Relaxed structures from a DFT study of the reaction Ga(CH3)3(g) → Ga(CH3)2* + CH3* (dissociative adsorption) at the two atoms of one dimer (bare Ge and bare Ge) on otherwise H-covered Si(001)-2×1

They can include metastable forms and reference structures, such as a clean host or a free molecule. Learned potentials proposed many of the starting structures, and made any amorphous part.

A slab (C3GaGe2H55Si110), relaxed in r2SCAN+rVV10 with the first 64 atoms held:
171
Lattice="15.3748 0 0 0 15.3748 0 0 0 27.5" pbc="T T F"
H 1.922 0.789 6
H 5.766 0.789 6
H 9.609 0.789 6
H 13.453 0.789 6
H 1.922 3.055 6
H 5.766 3.055 6
H 9.609 3.055 6
H 13.453 3.055 6
H 1.922 4.633 6
H 5.766 4.633 6
H 9.609 4.633 6
H 13.453 4.633 6
H 1.922 6.899 6
H 5.766 6.899 6
H 9.609 6.899 6
H 13.453 6.899 6
H 1.922 8.476 6
H 5.766 8.476 6
H 9.609 8.476 6
H 13.453 8.476 6
H 1.922 10.742 6
H 5.766 10.742 6
H 9.609 10.742 6
H 13.453 10.742 6
H 1.922 12.32 6
H 5.766 12.32 6
H 9.609 12.32 6
H 13.453 12.32 6
H 1.922 14.586 6
H 5.766 14.586 6
H 9.609 14.586 6
H 13.453 14.586 6
Si 1.922 1.922 6.968
Si 5.766 1.922 6.968
Si 9.609 1.922 6.968
Si 13.453 1.922 6.968
Si 1.922 5.766 6.968
Si 5.766 5.766 6.968
Si 9.609 5.766 6.968
Si 13.453 5.766 6.968
Si 1.922 9.609 6.968
Si 5.766 9.609 6.968
Si 9.609 9.609 6.968
Si 13.453 9.609 6.968
Si 1.922 13.453 6.968
Si 5.766 13.453 6.968
Si 9.609 13.453 6.968
Si 13.453 13.453 6.968
Si 0 1.922 8.327
Si 3.844 1.922 8.327
Si 7.687 1.922 8.327
Si 11.531 1.922 8.327
Si 0 5.766 8.327
Si 3.844 5.766 8.327
Si 7.687 5.766 8.327
Si 11.531 5.766 8.327
Si 0 9.609 8.327
Si 3.844 9.609 8.327
Si 7.687 9.609 8.327
Si 11.531 9.609 8.327
Si 0 13.453 8.327
Si 3.844 13.453 8.327
Si 7.687 13.453 8.327
Si 11.531 13.453 8.327
Si 3.877 0 9.685
Si 7.654 0 9.683
Si 11.568 0 9.682
Si 15.345 0 9.682
Si 3.87 3.842 9.681
Si 7.652 3.844 9.682
Si 11.564 3.846 9.687
Si 15.34 3.844 9.683
Si 3.875 7.687 9.684
Si 7.661 7.687 9.687
Si 11.571 7.687 9.687
Si 15.342 7.687 9.685
Si 3.871 11.533 9.681
Si 7.652 11.531 9.683
Si 11.564 11.528 9.688
Si 15.341 11.532 9.682
Si 1.923 0.001 10.959
Si 9.611 -0.001 10.951
Si 1.919 3.843 10.959
Si 9.603 3.84 10.959
Si 1.922 7.687 10.96
Si 9.617 7.686 10.966
Si 1.92 11.533 10.958
Si 9.603 11.532 10.961
Si 5.767 0 11.128
Si 13.459 0.001 11.122
Si 5.759 3.834 11.117
Si 13.455 3.845 11.128
Si 5.77 7.687 11.122
Si 13.458 7.687 11.134
Si 5.76 11.542 11.117
Si 13.456 11.531 11.127
Si 1.922 1.922 12.276
Si 9.614 1.917 12.27
Si 1.918 5.765 12.276
Si 9.65 5.766 12.289
Si 1.922 9.611 12.273
Si 9.653 9.603 12.291
Si 1.923 13.454 12.275
Si 9.613 13.457 12.271
Si 5.766 1.921 12.531
Si 13.458 1.921 12.524
Si 5.745 5.758 12.511
Si 13.454 5.762 12.536
Si 5.746 9.617 12.51
Si 13.458 9.614 12.531
Si 5.767 13.454 12.532
Si 13.459 13.456 12.522
Si 0.111 1.924 13.77
Si 3.734 1.922 13.77
Si 7.803 1.915 13.763
Si 11.428 1.921 13.76
Si 7.768 5.688 13.751
Si 0.11 5.766 13.775
Si 3.729 5.761 13.77
Si 11.444 5.793 13.805
Si 0.114 9.61 13.769
Si 3.73 9.614 13.769
Si 11.451 9.587 13.803
Si 7.768 9.683 13.752
Si 0.111 13.454 13.769
Si 3.734 13.454 13.77
Si 7.804 13.459 13.768
Si 11.429 13.46 13.757
Ge 8.683 7.686 14.639
Si 0.718 0.001 14.989
Si 3.126 0.001 14.99
Si 8.416 0.001 14.99
Si 10.824 0.002 14.983
Si 0.715 3.844 14.996
Si 3.124 3.841 14.993
Si 8.442 3.813 15
Si 10.85 3.842 14.988
Si 0.724 7.69 14.99
Si 3.132 7.688 14.986
Si 0.717 11.532 14.99
Si 3.125 11.535 14.991
Si 10.858 11.537 14.984
Si 8.451 11.558 14.999
Ge 11.076 7.692 15.284
H 0.183 -0.001 16.382
H 3.664 0.001 16.382
H 7.877 0.002 16.382
H 11.363 0 16.374
H 0.18 3.842 16.388
H 3.667 3.845 16.383
H 7.87 3.832 16.376
H 11.371 3.802 16.384
H 0.204 7.695 16.387
H 3.674 7.689 16.377
H 0.181 11.531 16.383
H 3.665 11.531 16.382
H 7.892 11.528 16.381
H 11.379 11.578 16.379
H 13.007 5.614 17.452
H 9.63 5.31 17.63
H 8.649 6.785 17.698
H 13.751 7.171 17.849
Ga 11.173 7.4 17.927
C 9.533 6.286 18.109
C 12.929 6.496 18.093
H 10.116 9.767 18.135
H 11.88 9.884 18.216
C 11.019 9.285 18.518
H 13.071 6.163 19.126
H 9.334 6.107 19.171
H 10.964 9.312 19.61

A slab (C3GaGe2H55Si110), relaxed in r2SCAN+rVV10 with the first 64 atoms held:
171
Lattice="15.3748 0 0 0 15.3748 0 0 0 27.5" pbc="T T F"
H 1.922 0.789 6
H 5.766 0.789 6
H 9.609 0.789 6
H 13.453 0.789 6
H 1.922 3.055 6
H 5.766 3.055 6
H 9.609 3.055 6
H 13.453 3.055 6
H 1.922 4.633 6
H 5.766 4.633 6
H 9.609 4.633 6
H 13.453 4.633 6
H 1.922 6.899 6
H 5.766 6.899 6
H 9.609 6.899 6
H 13.453 6.899 6
H 1.922 8.476 6
H 5.766 8.476 6
H 9.609 8.476 6
H 13.453 8.476 6
H 1.922 10.742 6
H 5.766 10.742 6
H 9.609 10.742 6
H 13.453 10.742 6
H 1.922 12.32 6
H 5.766 12.32 6
H 9.609 12.32 6
H 13.453 12.32 6
H 1.922 14.586 6
H 5.766 14.586 6
H 9.609 14.586 6
H 13.453 14.586 6
Si 1.922 1.922 6.968
Si 5.766 1.922 6.968
Si 9.609 1.922 6.968
Si 13.453 1.922 6.968
Si 1.922 5.766 6.968
Si 5.766 5.766 6.968
Si 9.609 5.766 6.968
Si 13.453 5.766 6.968
Si 1.922 9.609 6.968
Si 5.766 9.609 6.968
Si 9.609 9.609 6.968
Si 13.453 9.609 6.968
Si 1.922 13.453 6.968
Si 5.766 13.453 6.968
Si 9.609 13.453 6.968
Si 13.453 13.453 6.968
Si 0 1.922 8.327
Si 3.844 1.922 8.327
Si 7.687 1.922 8.327
Si 11.531 1.922 8.327
Si 0 5.766 8.327
Si 3.844 5.766 8.327
Si 7.687 5.766 8.327
Si 11.531 5.766 8.327
Si 0 9.609 8.327
Si 3.844 9.609 8.327
Si 7.687 9.609 8.327
Si 11.531 9.609 8.327
Si 0 13.453 8.327
Si 3.844 13.453 8.327
Si 7.687 13.453 8.327
Si 11.531 13.453 8.327
Si 3.877 0 9.685
Si 7.654 0 9.683
Si 11.568 0 9.683
Si 15.345 0 9.682
Si 3.87 3.843 9.682
Si 7.651 3.844 9.683
Si 11.564 3.846 9.688
Si 15.34 3.844 9.683
Si 3.874 7.687 9.684
Si 7.661 7.687 9.687
Si 11.571 7.687 9.687
Si 15.341 7.687 9.685
Si 3.872 11.533 9.681
Si 7.652 11.531 9.683
Si 11.564 11.529 9.687
Si 15.341 11.532 9.682
Si 1.923 0.001 10.959
Si 9.611 -0.001 10.951
Si 1.918 3.844 10.96
Si 9.602 3.841 10.96
Si 1.921 7.687 10.96
Si 9.616 7.685 10.965
Si 1.92 11.533 10.957
Si 9.603 11.532 10.961
Si 5.767 -0.001 11.127
Si 13.458 0.001 11.123
Si 5.76 3.835 11.118
Si 13.455 3.846 11.129
Si 5.769 7.687 11.121
Si 13.458 7.686 11.135
Si 5.761 11.541 11.118
Si 13.456 11.532 11.126
Si 1.921 1.923 12.276
Si 9.613 1.916 12.269
Si 1.917 5.765 12.277
Si 9.649 5.766 12.289
Si 1.922 9.611 12.272
Si 9.651 9.603 12.288
Si 1.923 13.454 12.275
Si 9.614 13.456 12.272
Si 5.764 1.92 12.53
Si 13.458 1.921 12.525
Si 5.745 5.759 12.512
Si 13.453 5.761 12.537
Si 5.748 9.616 12.511
Si 13.458 9.614 12.529
Si 5.767 13.453 12.532
Si 13.459 13.456 12.523
Si 0.111 1.924 13.771
Si 3.733 1.923 13.77
Si 7.802 1.913 13.761
Si 11.427 1.922 13.759
Si 7.768 5.691 13.753
Si 0.109 5.766 13.777
Si 3.728 5.762 13.771
Si 11.442 5.793 13.806
Si 0.114 9.61 13.767
Si 3.731 9.613 13.769
Si 11.45 9.588 13.798
Si 7.77 9.679 13.752
Si 0.111 13.454 13.769
Si 3.734 13.454 13.769
Si 7.804 13.458 13.768
Si 11.429 13.459 13.76
Ge 8.688 7.685 14.651
Si 0.717 0.001 14.989
Si 3.126 0.001 14.99
Si 8.415 0 14.989
Si 10.823 0.003 14.983
Si 0.715 3.844 14.998
Si 3.124 3.841 14.993
Si 8.437 3.812 14.997
Si 10.845 3.842 14.989
Si 0.723 7.691 14.991
Si 3.131 7.689 14.986
Si 0.717 11.531 14.989
Si 3.125 11.535 14.99
Si 10.857 11.534 14.984
Si 8.45 11.556 14.997
Ge 11.086 7.697 15.283
H 0.183 -0.001 16.382
H 3.664 0.001 16.382
H 7.876 0.002 16.381
H 11.361 0.002 16.375
H 0.181 3.84 16.391
H 3.667 3.845 16.383
H 7.868 3.83 16.374
H 11.357 3.796 16.388
H 0.202 7.704 16.387
H 3.673 7.69 16.377
H 0.181 11.53 16.382
H 3.665 11.531 16.382
H 7.892 11.525 16.38
H 11.377 11.563 16.382
H 13.063 5.522 17.083
H 9.556 5.453 17.508
C 13.017 6.233 17.912
H 13.902 6.869 17.863
H 8.773 6.997 17.892
Ga 11.349 7.31 17.906
C 9.621 6.347 18.131
H 12.32 9.694 18.22
H 10.552 9.752 18.296
C 11.432 9.17 18.579
H 13.072 5.654 18.838
H 9.501 6.025 19.171
H 11.477 9.155 19.672
